Relaxed structures: Cmc21 Sr2Nb2O7(010) on Fm-3m Mg2Ge(110)

4 cells of Sr2Nb2O7(010) on 3 of Mg2Ge(110), with [100] along [1-1-2]; the film is strained by −1.9% and −3.9% in the plane and +2.6% along its normal. The learned potential PET-MAD placed the film on the substrate, for up to three pairs of terminations. DFT then relaxed up to 6 Å on each side of the interface, with the rest of the substrate held and the rest of the film rigid, and the same atoms of each slab alone.

The interface (30 Ge, 60 Mg, 32 Nb, 112 O and 32 Sr atoms), relaxed in r2SCAN+rVV10:
266
Lattice="4.4848 6.3425 0 -8.9696 6.3425 0 0 0 61.44" pbc="T T F"
Ge -2.241 3.172 6.821
Ge 2.244 3.172 6.821
Ge -2.241 9.514 6.821
Mg 0.001 1.714 6.914
Mg -4.484 4.628 6.917
Mg 0.001 4.628 6.917
Mg -4.484 8.056 6.914
Mg 0.001 8.056 6.914
Mg -4.484 10.97 6.917
Ge 0 0 9.037
Ge -4.485 6.343 9.037
Ge 0 6.343 9.037
Mg -2.242 1.612 9.068
Mg -2.241 4.732 9.067
Mg 2.244 4.732 9.067
Mg -6.727 7.954 9.068
Mg -2.242 7.954 9.068
Mg -2.241 11.074 9.067
Mg 0 1.586 11.334
Ge -2.242 3.171 11.334
Ge 2.242 3.171 11.334
Mg -4.485 4.757 11.334
Mg 0 4.757 11.334
Mg -4.485 7.928 11.334
Mg 0 7.928 11.334
Ge -2.242 9.514 11.334
Mg -4.485 11.099 11.334
Ge 0 0 13.577
Mg -2.242 1.586 13.577
Mg -6.727 4.757 13.577
Mg -2.242 4.757 13.577
Mg 2.242 4.757 13.577
Ge -4.485 6.343 13.577
Ge 0 6.343 13.577
Mg -6.727 7.928 13.577
Mg -2.242 7.928 13.577
Mg 0 1.586 15.819
Ge -2.242 3.171 15.819
Ge 2.242 3.171 15.819
Mg -4.485 4.757 15.819
Mg 0 4.757 15.819
Mg -4.485 7.928 15.819
Mg 0 7.928 15.819
Ge -2.242 9.514 15.819
Mg -4.485 11.099 15.819
Ge 0 0 18.062
Mg -2.242 1.586 18.062
Mg -6.727 4.757 18.062
Mg -2.242 4.757 18.062
Mg 2.242 4.757 18.062
Ge -4.485 6.343 18.062
Ge 0 6.343 18.062
Mg -6.727 7.928 18.062
Mg -2.242 7.928 18.062
Mg 0 1.586 20.304
Ge -2.242 3.171 20.304
Ge 2.242 3.171 20.304
Mg -4.485 4.757 20.304
Mg 0 4.757 20.304
Mg -4.485 7.928 20.304
Mg 0 7.928 20.304
Ge -2.242 9.514 20.304
Mg -4.485 11.099 20.304
Mg 2.264 4.764 22.54
Ge -4.488 6.328 22.518
Ge 4.473 6.34 22.535
Ge 0.019 6.354 22.542
Mg -2.239 1.623 22.57
Mg -2.232 4.745 22.567
Mg -6.761 7.912 22.558
Mg -2.205 7.911 22.558
Mg -2.274 11.086 22.567
Mg -4.477 8.007 24.681
Mg -0.104 1.561 24.828
Ge 2.26 3.201 24.81
Mg -4.707 4.77 24.849
Mg 0.223 4.79 24.841
Mg 0.077 8.013 24.838
Ge -2.211 3.274 24.899
Ge -2.255 9.467 24.886
Mg -4.441 11.103 24.878
Mg -2.198 5.881 25.623
Mg -6.761 7.689 26.637
Ge -4.434 6.528 26.843
Ge 0.007 6.504 27.011
Ge -4.471 12.584 27.039
Mg -2.14 1.714 27.348
Mg -2.313 8.123 27.337
Mg 2.123 4.837 27.384
Mg -6.319 5.097 27.92
Sr -2.644 5.128 29.002
O -2.285 2.638 29.321
O -4.987 4.021 29.279
O 1.926 4.266 29.331
O -2.338 7.763 29.298
O -0.058 1.076 29.65
O -6.804 5.864 29.778
O -4.787 8.908 29.872
O -0.548 5.631 30.072
Sr -0.077 8.055 30.12
Sr -4.663 11.353 30.23
Sr -6.908 8.146 30.606
Nb -1.257 1.858 30.706
Nb -5.629 4.877 30.824
Nb 0.924 4.925 30.789
Nb -3.439 8.115 30.765
O 1.992 6.637 30.917
O -4.197 6.264 30.965
O -2.538 9.844 31.167
O 0.117 3.189 31.293
O 2.59 4.128 32.123
O 0 0.558 32.211
O -4.472 3.704 32.158
O -1.882 7.384 32.18
O -2.035 2.367 32.612
O -6.418 5.664 32.615
O -4.357 8.552 32.647
O 0.266 5.498 32.719
Nb -3.385 3.277 33.645
Nb -1.114 6.492 33.626
Nb -5.608 9.658 33.646
Nb -7.877 6.456 33.655
Sr 2.274 6.466 33.747
O -6.824 8.115 33.709
Sr -2.231 9.61 33.744
O -2.267 4.896 33.77
Sr -0.034 3.309 33.852
Sr -4.457 6.453 33.872
O -4.324 11.099 33.908
O 0.13 7.963 33.976
O -0.068 0.959 34.983
O -4.553 4.13 34.983
O 2.174 4.13 34.983
O -2.311 7.302 34.983
O -2.313 2.551 35.385
O -6.797 5.722 35.385
O -0.07 5.722 35.385
O -4.555 8.893 35.385
O 0.065 3.253 36.49
O -4.42 6.424 36.49
O 2.307 6.424 36.49
O -2.178 9.595 36.49
Sr -2.264 4.902 36.573
Sr -6.749 8.073 36.573
Sr -0.022 8.073 36.573
Sr -4.507 11.245 36.573
Nb -1.165 1.762 36.764
Nb -5.65 4.933 36.764
Nb 1.077 4.933 36.764
Nb -3.407 8.105 36.764
O 0.214 0.758 37.704
O -4.271 3.93 37.704
O 2.456 3.93 37.704
O -2.029 7.101 37.704
O -2.09 2.381 38.211
O -6.575 5.552 38.211
O 0.153 5.552 38.211
O -4.332 8.723 38.211
O -2.249 4.881 39.294
O -6.734 8.053 39.294
O -0.006 8.053 39.294
O -4.491 11.224 39.294
Nb -3.551 3.43 39.586
Nb -8.036 6.601 39.586
Nb -1.308 6.601 39.586
Nb -5.793 9.773 39.586
O -0.292 1.121 40.61
O -4.777 4.292 40.61
O 1.95 4.292 40.61
O -2.535 7.463 40.61
Sr -0.352 3.548 40.906
Sr -4.837 6.719 40.906
Sr 1.89 6.719 40.906
Sr -2.594 9.891 40.906
O -2.619 2.769 41.062
O -7.104 5.94 41.062
O -0.376 5.94 41.062
O -4.861 9.111 41.062
O 0.749 2.764 42.981
O -3.735 5.936 42.981
O 2.992 5.936 42.981
O -1.493 9.107 42.981
Sr -3.711 3.542 43.141
Sr -8.196 6.713 43.141
Sr -1.469 6.713 43.141
Sr -5.954 9.884 43.141
O -1.409 4.286 43.428
O -5.894 7.457 43.428
O 0.833 7.457 43.428
O -3.651 10.628 43.428
Nb -0.186 3.421 44.456
Nb -4.671 6.593 44.456
Nb 2.056 6.593 44.456
Nb -2.429 9.764 44.456
O -1.134 1.712 44.748
O -5.619 4.883 44.748
O 1.108 4.883 44.748
O -3.377 8.054 44.748
O 1.271 2.384 45.834
O -3.214 5.555 45.834
O 3.513 5.555 45.834
O -0.971 8.726 45.834
O -0.908 3.929 46.338
O -5.393 7.101 46.338
O 1.334 7.101 46.338
O -3.15 10.272 46.338
Nb -2.283 4.936 47.279
Nb -6.768 8.108 47.279
Nb -0.04 8.108 47.279
Nb -4.525 11.279 47.279
Sr -1.142 1.729 47.465
O -3.299 3.255 47.549
Sr -5.627 4.9 47.465
Sr 1.101 4.9 47.465
O -7.784 6.426 47.549
O -1.057 6.426 47.549
Sr -3.384 8.072 47.465
O -5.541 9.597 47.549
O 1.053 2.545 48.66
O -3.432 5.716 48.66
O 3.295 5.716 48.66
O -1.19 8.887 48.66
O -1.191 4.137 49.062
O -5.676 7.308 49.062
O 1.051 7.308 49.062
O -3.434 10.479 49.062
O -1.064 1.669 50.169
O -5.549 4.841 50.169
O 1.178 4.841 50.169
O -3.307 8.012 50.169
Sr -3.372 3.304 50.257
Sr -7.857 6.475 50.257
Sr -1.129 6.475 50.257
Sr -5.614 9.647 50.257
Nb -0.027 3.317 50.433
Nb -4.512 6.489 50.433
Nb 2.215 6.489 50.433
Nb -2.269 9.66 50.433
O 1.347 2.343 51.363
O -3.138 5.515 51.363
O 3.59 5.515 51.363
O -0.895 8.686 51.363
O -0.928 3.95 51.913
O -5.413 7.121 51.913
O 1.315 7.121 51.913
O -3.17 10.293 51.913
O -3.442 3.353 52.941
O -7.927 6.524 52.941
O -1.2 6.525 52.941
O -5.685 9.696 52.941
Nb -2.455 5.034 53.334
Nb -6.94 8.205 53.334
Nb -0.213 8.205 53.334
Nb -4.697 11.376 53.334
Sr -1.471 1.958 53.947
Sr -5.956 5.13 53.947
Sr 0.771 5.13 53.947
Sr -3.714 8.301 53.947
O 0.779 2.744 54.279
O -3.706 5.915 54.279
O 3.021 5.915 54.279
O -1.464 9.086 54.279
O -1.434 4.309 54.646
O -5.919 7.48 54.646
O 0.808 7.48 54.646
O -3.677 10.651 54.646

The strained slab of Cmc21 Sr2Nb2O7(010) alone (32 Nb, 112 O and 32 Sr atoms), relaxed in r2SCAN+rVV10:
176
Lattice="4.4848 6.3425 0 -8.9696 6.3425 0 0 0 38.4" pbc="T T F"
Sr -2.72 5.223 6.531
Sr -7.204 8.394 6.533
O -0.421 0.996 6.589
O -4.905 4.166 6.589
O 2.032 4.465 6.589
O -2.452 7.637 6.588
O -2.434 2.913 7.03
O -0.446 5.724 7.03
O -6.919 6.083 7.029
O -4.93 8.896 7.029
Sr -0.202 8.2 7.483
Sr -4.687 11.371 7.482
Nb -1.285 1.861 7.947
Nb -5.77 5.032 7.947
Nb 0.929 4.992 7.947
Nb -3.556 8.163 7.947
O 0.23 3.138 8.281
O -4.255 6.309 8.28
O 1.881 6.727 8.267
O -2.603 9.898 8.268
O -0.038 0.548 9.397
O -4.522 3.719 9.397
O 2.581 4.254 9.397
O -1.904 7.425 9.397
O -1.979 2.428 9.886
O 0.162 5.457 9.885
O -6.464 5.599 9.885
O -4.323 8.628 9.885
Nb -3.412 3.308 10.82
Nb -7.896 6.479 10.82
Nb -1.144 6.515 10.82
Nb -5.629 9.686 10.82
Sr 2.239 6.475 10.944
Sr -2.246 9.647 10.944
O -2.294 4.921 10.999
O -6.779 8.093 10.999
Sr -0.017 3.314 11.051
Sr -4.502 6.485 11.05
O 0.157 7.945 11.159
O -4.327 11.116 11.159
O -0.07 0.967 12.193
O -4.555 4.138 12.193
O 2.172 4.138 12.193
O -2.313 7.309 12.193
O -2.314 2.559 12.595
O -6.799 5.73 12.595
O -0.072 5.73 12.595
O -4.557 8.901 12.595
O 0.063 3.261 13.7
O -4.422 6.432 13.7
O 2.305 6.432 13.7
O -2.179 9.603 13.7
Sr -2.266 4.91 13.783
Sr -6.751 8.081 13.783
Sr -0.024 8.081 13.783
Sr -4.508 11.252 13.783
Nb -1.167 1.77 13.974
Nb -5.652 4.941 13.974
Nb 1.076 4.941 13.974
Nb -3.409 8.112 13.974
O 0.212 0.766 14.915
O -4.273 3.937 14.915
O 2.454 3.937 14.915
O -2.03 7.108 14.915
O -2.092 2.388 15.421
O -6.577 5.559 15.421
O 0.151 5.559 15.421
O -4.334 8.731 15.421
O -2.251 4.889 16.504
O -6.735 8.06 16.504
O -0.008 8.06 16.504
O -4.493 11.232 16.504
Nb -3.552 3.438 16.796
Nb -8.037 6.609 16.796
Nb -1.31 6.609 16.796
Nb -5.795 9.78 16.796
O -0.294 1.128 17.82
O -4.779 4.3 17.82
O 1.948 4.3 17.82
O -2.536 7.471 17.82
Sr -0.354 3.556 18.117
Sr -4.839 6.727 18.117
Sr 1.888 6.727 18.117
Sr -2.596 9.898 18.117
O -2.621 2.776 18.272
O -7.105 5.947 18.272
O -0.378 5.947 18.272
O -4.863 9.119 18.272
O 0.748 2.772 20.191
O -3.737 5.943 20.191
O 2.99 5.943 20.191
O -1.495 9.114 20.191
Sr -3.713 3.55 20.352
Sr -8.198 6.721 20.352
Sr -1.47 6.721 20.352
Sr -5.955 9.892 20.352
O -1.411 4.293 20.638
O -5.896 7.464 20.638
O 0.832 7.464 20.638
O -3.653 10.636 20.638
Nb -0.188 3.429 21.666
Nb -4.673 6.6 21.666
Nb 2.054 6.6 21.666
Nb -2.43 9.771 21.666
O -1.136 1.72 21.959
O -5.621 4.891 21.959
O 1.106 4.891 21.959
O -3.378 8.062 21.959
O 1.269 2.391 23.045
O -3.216 5.562 23.045
O 3.512 5.562 23.045
O -0.973 8.734 23.045
O -0.91 3.937 23.548
O -5.395 7.108 23.548
O 1.333 7.108 23.548
O -3.152 10.279 23.548
Nb -2.285 4.944 24.49
Nb -6.769 8.115 24.49
Nb -0.042 8.115 24.49
Nb -4.527 11.287 24.49
Sr -1.143 1.737 24.675
Sr -5.628 4.908 24.675
Sr 1.099 4.908 24.675
Sr -3.386 8.079 24.675
O -3.301 3.262 24.759
O -7.786 6.434 24.759
O -1.058 6.434 24.759
O -5.543 9.605 24.759
O 1.051 2.552 25.87
O -3.434 5.724 25.87
O 3.293 5.724 25.87
O -1.192 8.895 25.87
O -1.193 4.144 26.272
O -5.678 7.316 26.272
O 1.049 7.316 26.272
O -3.436 10.487 26.272
O -1.066 1.677 27.379
O -5.551 4.848 27.379
O 1.176 4.848 27.379
O -3.308 8.019 27.379
Sr -3.374 3.312 27.467
Sr -7.858 6.483 27.467
Sr -1.131 6.483 27.467
Sr -5.616 9.654 27.467
Nb -0.029 3.325 27.643
Nb -4.514 6.496 27.643
Nb 2.214 6.496 27.643
Nb -2.271 9.668 27.643
O 1.345 2.351 28.573
O -3.139 5.522 28.573
O 3.588 5.522 28.573
O -0.897 8.693 28.573
O -0.929 3.958 29.124
O -5.414 7.129 29.124
O 1.313 7.129 29.124
O -3.172 10.3 29.124
O -3.444 3.361 30.151
O -7.929 6.532 30.151
O -1.202 6.532 30.151
O -5.686 9.703 30.151
Nb -2.457 5.041 30.544
Nb -6.942 8.213 30.544
Nb -0.214 8.213 30.544
Nb -4.699 11.384 30.544
Sr -1.473 1.966 31.157
Sr -5.958 5.137 31.157
Sr 0.769 5.137 31.157
Sr -3.716 8.308 31.157
O 0.777 2.751 31.489
O -3.708 5.923 31.489
O 3.019 5.923 31.489
O -1.465 9.094 31.489
O -1.436 4.316 31.856
O -5.921 7.487 31.856
O 0.806 7.487 31.856
O -3.678 10.659 31.856
